Relaxed structures from a DFT study of a proton bound to O at the head-to-tail 90° domain wall on (011) in polar orthorhombic (Pca21) HfO2

They can include metastable forms and reference structures, such as a clean host or a free molecule. Learned potentials proposed many of the starting structures, and made any amorphous part.

The defect with the wall at one place (HHf88O176, charge +1), relaxed in r2SCAN+rVV10:
265
Lattice="7.1141 5.2312 0 0 10.4624 0 3.5564 -0.0795 39.3342" pbc="T T T"
O 1.437 3.367 0.293
O 1.437 8.598 0.293
O 4.863 3.717 0.765
O 1.585 6.053 0.808
O 4.863 8.948 0.765
O 1.585 11.285 0.808
Hf 6.679 7.94 0.858
Hf 6.68 13.171 0.859
Hf 3.16 2.461 0.95
O 5.035 6.353 0.997
Hf 3.16 7.692 0.95
O 5.035 11.584 0.997
O 6.779 9.672 2.129
O 6.779 14.903 2.129
O 2.947 4.05 2.498
O 2.947 9.281 2.498
Hf 4.832 5.029 2.614
O 7.149 7.086 2.615
Hf 4.832 10.26 2.614
O 7.149 12.317 2.616
Hf 1.325 5.388 2.765
O 3.186 6.649 2.761
Hf 1.325 10.619 2.765
O 3.186 11.88 2.761
O 4.949 8.531 3.867
O 4.949 13.763 3.868
O 1.143 3.794 4.34
O 5.421 5.91 4.348
O 1.142 9.025 4.34
O 5.422 11.141 4.348
Hf 2.994 2.762 4.402
Hf 2.994 7.993 4.402
O 1.417 1.193 4.614
O 1.417 6.424 4.614
Hf 6.646 7.662 4.551
Hf 6.646 12.893 4.552
O 3.169 4.504 5.63
O 3.169 9.735 5.629
O 3.659 7.131 6.118
O 6.45 9.228 6.124
O 3.659 12.362 6.117
O 6.45 14.46 6.125
Hf 1.194 5.038 6.19
Hf 1.194 10.269 6.19
Hf 4.859 5.376 6.312
Hf 4.858 10.608 6.312
O 6.729 6.605 6.398
O 6.729 11.836 6.399
O 1.379 3.293 7.412
O 1.379 8.524 7.413
O 4.657 3.808 7.904
O 1.881 5.9 7.901
O 4.657 9.041 7.903
O 1.883 11.13 7.9
Hf 6.51 7.992 7.968
Hf 6.511 13.222 7.972
Hf 3.073 2.425 8.091
Hf 3.074 7.657 8.091
O 4.937 6.427 8.176
O 4.937 11.659 8.176
O 6.704 4.503 9.196
O 6.705 9.734 9.194
O 2.872 3.992 9.69
Hf 4.72 5.043 9.745
O 7.204 7.125 9.677
O 2.875 9.224 9.689
Hf 4.723 10.277 9.746
O 7.2 12.357 9.682
Hf 1.285 5.374 9.87
Hf 1.288 10.601 9.869
O 3.146 6.607 9.958
O 3.148 11.84 9.958
O 4.908 3.306 10.994
O 4.91 8.533 10.982
Hf 2.932 2.748 11.532
O 1.096 3.805 11.464
O 5.402 5.905 11.456
Hf 2.935 7.977 11.53
O 1.101 9.033 11.463
O 5.402 11.138 11.46
Hf 6.608 7.663 11.632
Hf 6.608 12.899 11.649
O 1.363 1.185 11.738
O 1.36 6.418 11.742
O 3.115 4.453 12.859
O 3.124 9.679 12.856
O 3.61 1.863 13.239
O 6.444 3.998 13.236
O 3.614 7.092 13.237
O 6.432 9.228 13.234
Hf 8.252 10.288 13.318
Hf 8.261 15.514 13.318
Hf 4.837 5.338 13.43
Hf 4.833 10.589 13.435
O 6.659 6.617 13.491
O 6.651 11.855 13.505
O 8.416 8.584 14.613
O 8.423 13.819 14.626
O 1.7 0.764 15.02
O 4.784 3.73 15.044
O 1.661 6.019 15.024
Hf 6.519 7.903 15.079
O 4.782 8.979 15.057
Hf 6.531 13.133 15.137
Hf 3.056 2.494 15.187
Hf 3.061 7.73 15.178
O 4.884 6.343 15.292
O 4.885 11.572 15.311
O 2.941 4.162 16.573
O 2.942 9.377 16.622
O 6.722 4.306 16.706
O 7.002 6.94 16.821
O 6.74 9.508 16.768
Hf 4.72 5.039 16.918
Hf 4.723 10.266 16.93
O 6.97 12.18 16.901
O 2.974 1.542 17.012
Hf 8.448 5.364 17.02
O 2.994 6.776 16.993
Hf 8.464 10.634 17.022
O 4.889 3.321 18.221
O 4.899 8.524 18.202
Hf 6.881 8.035 18.536
O 8.683 8.997 18.617
O 4.604 5.942 18.728
O 4.639 11.207 18.718
Hf 6.807 13.212 18.717
O 8.633 14.207 18.663
Hf 3.198 2.404 18.87
O 8.376 6.399 18.909
Hf 3.184 7.635 18.867
O 8.437 11.608 18.905
O 6.681 4.511 20.01
O 6.681 9.694 19.957
O 3.372 3.99 20.434
O 6.182 7.202 20.422
O 3.427 9.226 20.41
Hf 8.656 5.008 20.513
Hf 8.614 10.247 20.519
O 6.27 12.347 20.472
H 5.56 7.936 20.577
O 3.134 1.362 20.69
Hf 4.961 5.29 20.672
O 3.147 6.603 20.706
Hf 5.026 10.622 20.662
O 8.472 8.497 21.742
O 8.499 13.741 21.744
O 5.184 3.754 22.233
O 7.98 5.895 22.218
O 5.231 8.976 22.197
O 7.995 11.113 22.237
Hf 3.324 2.729 22.321
Hf 3.334 7.971 22.322
O 4.977 6.397 22.488
O 4.928 11.631 22.515
Hf 6.798 12.868 22.451
Hf 6.839 7.631 22.56
O 3.156 4.493 23.494
O 3.171 9.728 23.489
O 2.63 1.876 24.009
O 7 3.964 24.001
O 2.671 7.101 24.009
O 7.01 9.185 24.022
Hf 5.133 5.002 24.1
Hf 5.141 10.243 24.106
Hf 8.586 5.335 24.235
Hf 8.587 10.588 24.233
O 6.729 6.556 24.338
O 6.725 11.799 24.299
O 4.944 3.245 25.268
O 4.953 8.476 25.268
O 4.433 5.862 25.789
O 8.799 9.022 25.791
O 4.434 11.096 25.782
O 8.8 14.248 25.777
Hf 6.938 7.968 25.914
Hf 6.931 13.196 25.883
Hf 3.254 2.394 26.014
Hf 3.263 7.623 26.015
O 8.521 6.402 26.086
O 8.516 11.641 26.081
O 6.736 4.493 27.046
O 6.734 9.729 27.051
O 3.471 3.948 27.568
O 6.218 7.103 27.576
O 3.472 9.18 27.564
O 6.219 12.337 27.565
Hf 8.724 5.004 27.664
Hf 8.727 10.241 27.663
Hf 5.044 5.341 27.791
Hf 5.042 10.579 27.792
O 3.19 1.331 27.861
O 3.188 6.562 27.863
O 8.518 8.475 28.821
O 8.521 13.705 28.824
O 5.258 3.786 29.345
O 8.009 5.863 29.346
O 5.259 9.018 29.345
O 8.007 11.095 29.347
Hf 3.396 2.729 29.44
Hf 3.398 7.96 29.441
O 4.974 6.404 29.642
Hf 6.831 7.623 29.573
O 4.974 11.637 29.64
Hf 6.831 12.854 29.566
O 3.193 4.488 30.605
O 3.194 9.72 30.606
O 7.041 3.95 31.126
O 9.797 7.102 31.125
O 7.041 9.181 31.127
O 9.798 12.333 31.125
Hf 5.183 5.007 31.216
Hf 5.183 10.239 31.216
Hf 8.619 5.342 31.344
Hf 8.619 10.575 31.343
O 6.761 6.561 31.42
O 6.761 11.793 31.418
O 4.985 3.252 32.398
O 4.985 8.483 32.398
O 4.474 5.864 32.902
O 8.821 9.012 32.899
O 4.474 11.095 32.902
O 8.821 14.243 32.899
Hf 6.971 7.954 32.997
Hf 6.97 13.185 32.995
Hf 3.292 2.397 33.122
Hf 3.293 7.628 33.122
O 8.548 6.4 33.197
O 8.548 11.632 33.197
O 6.775 4.453 34.228
O 6.775 9.684 34.229
O 3.479 3.957 34.68
O 6.269 7.077 34.679
O 3.479 9.188 34.68
O 6.269 12.309 34.679
Hf 8.761 5.015 34.774
Hf 8.761 10.246 34.774
Hf 5.067 5.324 34.901
Hf 5.067 10.555 34.901
O 3.239 1.344 34.968
O 3.239 6.576 34.967
O 8.585 8.518 36.015
O 8.585 13.749 36.015
O 5.182 3.734 36.466
O 8.153 5.926 36.459
O 5.182 8.965 36.466
O 8.153 11.157 36.459
Hf 3.401 2.673 36.584
Hf 3.401 7.904 36.584
Hf 6.855 7.665 36.655
Hf 6.855 12.896 36.654
O 5.009 6.343 36.757
O 5.01 11.575 36.757
O 10.321 9.564 38.027
O 10.321 14.796 38.027
O 6.988 4.042 38.106
O 6.988 9.274 38.106
O 9.952 6.973 38.301
O 9.952 12.204 38.301
Hf 5.213 5.004 38.365
Hf 5.213 10.235 38.365
Hf 8.591 5.31 38.466
O 6.883 6.657 38.458
Hf 8.591 10.541 38.466
O 6.883 11.888 38.457

The defect with the wall at one place (HHf88O176, charge +1), relaxed in r2SCAN+rVV10:
265
Lattice="7.1141 5.2312 0 0 10.4624 0 3.5564 -0.0795 39.3342" pbc="T T T"
O 1.426 3.364 0.302
O 1.426 8.595 0.302
O 4.851 3.72 0.772
O 1.584 6.048 0.819
O 4.851 8.952 0.772
O 1.584 11.28 0.819
Hf 6.668 7.943 0.868
Hf 6.668 13.174 0.867
Hf 3.15 2.46 0.962
O 5.024 6.356 1.007
Hf 3.151 7.691 0.962
O 5.024 11.587 1.007
O 6.771 9.676 2.135
O 6.771 14.907 2.135
O 2.941 4.05 2.508
O 2.941 9.281 2.508
Hf 4.825 5.031 2.625
O 7.147 7.09 2.623
Hf 4.824 10.262 2.625
O 7.147 12.321 2.623
Hf 1.318 5.389 2.776
O 3.181 6.649 2.773
Hf 1.319 10.62 2.776
O 3.181 11.88 2.773
O 4.947 8.532 3.873
O 4.947 13.763 3.874
O 1.14 3.798 4.349
O 1.14 9.029 4.349
Hf 2.991 2.765 4.412
O 5.423 5.911 4.357
Hf 2.991 7.996 4.412
O 5.423 11.142 4.357
O 1.415 1.197 4.624
O 1.415 6.428 4.624
Hf 6.644 7.664 4.561
Hf 6.644 12.896 4.561
O 3.171 4.509 5.635
O 3.171 9.74 5.635
O 3.666 7.136 6.126
O 6.45 9.23 6.133
O 3.665 12.367 6.126
O 6.45 14.461 6.133
Hf 1.195 5.04 6.199
Hf 1.195 10.272 6.199
Hf 4.861 5.38 6.322
Hf 4.861 10.612 6.322
O 6.732 6.608 6.408
O 6.732 11.839 6.408
O 1.385 3.293 7.415
O 1.385 8.524 7.414
O 4.661 3.816 7.913
O 1.893 5.902 7.907
O 4.661 9.048 7.913
O 1.893 11.133 7.907
Hf 6.515 7.997 7.978
Hf 6.516 13.229 7.98
Hf 3.08 2.429 8.098
Hf 3.08 7.659 8.099
O 4.944 6.433 8.186
O 4.944 11.664 8.186
O 6.716 4.517 9.191
O 6.715 9.748 9.191
O 2.876 3.993 9.694
O 7.221 7.137 9.687
O 2.875 9.223 9.694
O 7.221 12.369 9.687
Hf 4.73 5.045 9.755
Hf 4.729 10.276 9.754
Hf 1.296 5.382 9.876
Hf 1.296 10.612 9.876
O 3.161 6.61 9.967
O 3.161 11.841 9.967
O 4.931 3.295 10.971
O 4.931 8.526 10.97
Hf 2.945 2.766 11.531
O 1.092 3.82 11.474
O 5.435 5.904 11.468
Hf 2.945 7.996 11.533
O 1.089 9.049 11.475
O 5.437 11.136 11.465
Hf 6.625 7.659 11.649
O 1.378 1.201 11.746
O 1.378 6.432 11.746
Hf 6.625 12.891 11.653
O 3.145 9.749 12.747
O 3.147 4.514 12.758
O 3.654 1.911 13.246
O 3.65 7.138 13.249
O 6.419 3.993 13.26
O 6.422 9.226 13.251
Hf 8.275 10.279 13.31
Hf 8.274 15.508 13.309
Hf 4.841 5.382 13.434
Hf 4.839 10.616 13.426
O 6.706 6.611 13.522
O 6.709 11.843 13.524
O 1.359 3.3 14.537
O 1.361 8.53 14.54
O 1.867 0.674 15.022
O 1.861 5.907 15.03
O 4.634 9.052 15.025
O 4.641 3.822 15.052
Hf 6.48 8 15.073
Hf 6.492 13.223 15.092
Hf 3.055 2.433 15.204
Hf 3.057 7.658 15.211
O 4.924 6.43 15.309
O 4.926 11.662 15.299
O 6.686 4.504 16.341
O 6.688 9.729 16.331
O 2.86 3.995 16.824
O 7.19 7.128 16.787
O 2.856 9.22 16.81
O 7.184 12.358 16.809
Hf 4.712 5.046 16.884
Hf 4.702 10.287 16.864
Hf 8.396 5.363 16.983
Hf 8.383 10.606 16.988
O 3.143 1.384 17.072
O 3.145 6.597 17.088
O 4.897 3.324 18.144
O 4.896 8.52 18.062
Hf 2.916 2.737 18.649
O 5.428 5.921 18.64
O 8.19 9.027 18.598
O 5.395 11.139 18.581
O 8.204 14.235 18.588
Hf 6.586 7.688 18.686
Hf 2.928 7.962 18.65
O 8.471 6.393 18.838
Hf 6.595 12.897 18.775
O 8.458 11.634 18.867
O 3.092 4.472 19.946
O 3.146 9.691 19.883
O 3.592 1.877 20.36
O 6.439 4.06 20.386
Hf 8.319 4.987 20.431
O 3.623 7.102 20.364
O 6.378 9.237 20.387
Hf 8.205 10.286 20.438
Hf 4.768 5.322 20.553
Hf 4.815 10.617 20.572
O 6.642 11.872 20.635
O 6.893 6.739 20.676
H 7.732 7.336 20.89
O 8.38 8.451 21.632
O 8.43 13.749 21.685
O 4.694 3.771 22.132
O 8.925 5.899 22.135
O 8.846 11.149 22.129
O 4.622 9.044 22.162
Hf 3.044 2.45 22.348
Hf 3.015 7.675 22.335
Hf 6.484 13.188 22.268
O 4.927 6.396 22.398
Hf 6.376 8.027 22.38
O 4.884 11.634 22.447
O 6.673 4.398 23.673
O 6.661 9.653 23.657
O 2.877 4.068 23.75
O 2.875 9.274 23.846
Hf 4.664 5.037 24.045
O 7.071 7.037 23.985
O 7.083 12.269 23.975
O 3.025 6.659 24.125
Hf 4.624 10.301 24.066
O 3.008 1.444 24.153
Hf 8.402 5.34 24.16
Hf 8.411 10.582 24.165
O 4.882 3.33 25.278
O 4.914 8.556 25.261
O 4.772 6.023 25.81
O 8.572 8.91 25.757
O 4.773 11.265 25.83
O 8.554 14.132 25.79
Hf 6.761 7.888 25.912
Hf 6.746 13.122 25.893
Hf 3.159 2.423 25.99
O 8.414 6.314 26.02
Hf 3.167 7.67 25.957
O 8.423 11.548 26.011
O 6.652 4.399 27.135
O 6.663 9.631 27.13
O 3.38 4.016 27.491
O 3.39 9.248 27.476
Hf 8.603 4.979 27.646
O 6.297 7.038 27.647
Hf 8.607 10.226 27.645
O 6.309 12.267 27.643
O 3.156 1.375 27.782
Hf 4.999 5.352 27.795
O 3.159 6.618 27.763
Hf 5.006 10.581 27.806
O 8.495 8.485 28.861
O 8.499 13.716 28.869
O 5.189 3.755 29.343
O 5.192 8.986 29.342
Hf 3.334 2.723 29.439
O 8.025 5.87 29.366
Hf 3.337 7.951 29.432
O 8.032 11.104 29.366
O 4.919 6.39 29.637
Hf 6.802 7.621 29.595
O 4.924 11.623 29.64
Hf 6.801 12.856 29.592
O 3.162 4.469 30.628
O 3.165 9.701 30.625
O 7 3.958 31.131
O 9.787 7.092 31.133
O 7.002 9.189 31.131
O 9.79 12.324 31.131
Hf 5.138 4.998 31.221
Hf 5.139 10.229 31.223
Hf 8.593 5.335 31.35
O 6.727 6.559 31.424
Hf 8.592 10.569 31.353
O 6.729 11.791 31.422
O 4.96 3.251 32.418
O 4.962 8.482 32.418
O 4.453 5.861 32.911
O 8.791 9.003 32.906
O 4.454 11.092 32.911
O 8.791 14.233 32.904
Hf 6.941 7.95 33.007
Hf 6.941 13.182 33.006
Hf 3.267 2.394 33.132
Hf 3.268 7.625 33.13
O 8.524 6.394 33.201
O 8.524 11.626 33.201
O 6.754 4.447 34.244
O 6.754 9.678 34.244
O 3.455 3.956 34.687
O 6.253 7.07 34.689
O 3.455 9.187 34.687
O 6.253 12.302 34.689
Hf 8.738 5.012 34.783
Hf 8.738 10.243 34.783
Hf 5.045 5.319 34.911
Hf 5.045 10.55 34.911
O 3.219 1.343 34.975
O 3.219 6.574 34.975
O 8.567 8.516 36.026
O 8.567 13.748 36.026
O 5.162 3.729 36.473
O 8.14 5.925 36.468
O 5.162 8.96 36.473
O 8.14 11.156 36.468
Hf 3.381 2.669 36.594
Hf 3.381 7.9 36.594
Hf 6.837 7.663 36.664
Hf 6.837 12.894 36.664
O 4.993 6.339 36.766
O 4.992 11.57 36.766
O 10.305 9.56 38.04
O 10.305 14.791 38.041
O 6.972 4.044 38.11
O 6.972 9.275 38.11
O 9.943 6.969 38.312
O 9.943 12.2 38.312
Hf 5.198 5.002 38.375
Hf 5.198 10.233 38.375
Hf 8.576 5.309 38.477
O 6.872 6.659 38.466
Hf 8.576 10.54 38.477
O 6.872 11.89 38.466
